Relaxed point defects in BaAc2Te4 (I-42d)

Each is one defect in a periodic cell, named by the atoms that it adds and removes. Nearby atoms may have rearranged, and its site needn't be the most stable one. Unless it was free, the lattice is the bulk crystal's, which may come from another functional.

One Te vacancy (Ac24Ba12Te47), relaxed in r2SCAN+rVV10:
83
Lattice="10.0853 0 0 0 10.0853 0 0 0 30.1369" pbc="T T T"
Te 6.805 0.79 0.55
Te 3.322 9.317 0.585
Ac 3.832 2.527 1.194
Ac 6.375 7.575 1.269
Te 6.791 4.264 1.966
Te 3.34 5.806 1.961
Ba 0.011 5.033 2.549
Te 9.369 8.51 3.08
Ac 7.526 1.328 3.795
Ac 2.565 8.717 3.785
Te 4.09 1.731 4.408
Te 5.849 8.369 4.474
Ba 5.035 5.026 5.028
Te 8.348 4.256 5.558
Te 1.714 5.801 5.567
Ac 1.223 2.495 6.235
Ac 8.777 7.562 6.267
Te 8.333 0.777 6.98
Te 1.702 9.288 6.965
Ba 5.012 0.007 7.519
Te 4.244 3.31 8.07
Te 5.805 6.775 8.08
Ac 7.558 3.752 8.771
Ac 2.511 6.323 8.782
Te 0.772 3.302 9.453
Te 9.29 6.766 9.48
Ba 10.07 10.082 10.036
Te 6.754 0.777 10.596
Te 3.3 9.3 10.591
Ac 3.745 2.519 11.285
Ac 6.323 7.561 11.291
Te 6.763 4.256 11.996
Te 3.305 5.819 11.997
Ba 10.075 5.036 12.541
Te 0.774 1.725 13.102
Te 9.297 8.353 13.107
Ac 7.555 1.29 13.805
Ac 2.514 8.789 13.806
Te 4.252 1.724 14.509
Te 5.818 8.355 14.512
Ba 5.039 5.039 15.061
Te 8.355 4.259 15.62
Te 1.724 5.821 15.62
Ac 1.291 2.519 16.318
Ac 8.789 7.561 16.321
Te 8.358 0.78 17.024
Te 1.726 9.3 17.026
Ba 5.042 10.084 17.576
Te 4.263 3.314 18.135
Te 5.826 6.768 18.135
Ac 7.567 3.747 18.834
Ac 2.523 6.334 18.833
Te 0.786 3.313 19.541
Te 9.306 6.769 19.54
Ba 0.006 0 20.096
Te 6.775 0.782 20.648
Te 3.321 9.304 20.648
Ac 6.344 7.564 21.348
Ac 3.755 2.521 21.351
Te 6.78 4.26 22.054
Te 3.324 5.826 22.052
Ba 0.011 5.041 22.612
Te 0.795 1.73 23.177
Te 9.314 8.357 23.166
Ac 7.575 1.292 23.861
Ac 2.531 8.795 23.863
Te 4.272 1.727 24.566
Te 5.838 8.359 24.567
Ba 5.057 5.047 25.113
Te 8.373 4.259 25.681
Te 1.739 5.824 25.68
Ac 1.299 2.524 26.402
Ac 8.811 7.56 26.385
Te 8.376 0.781 27.078
Te 1.742 9.3 27.081
Ba 5.056 10.081 27.627
Te 4.281 3.329 28.149
Te 5.843 6.776 28.197
Ac 7.589 3.746 28.891
Ac 2.537 6.331 28.896
Te 9.324 6.757 29.612
Te 0.807 3.283 29.689
Ba 0.024 10.075 30.131
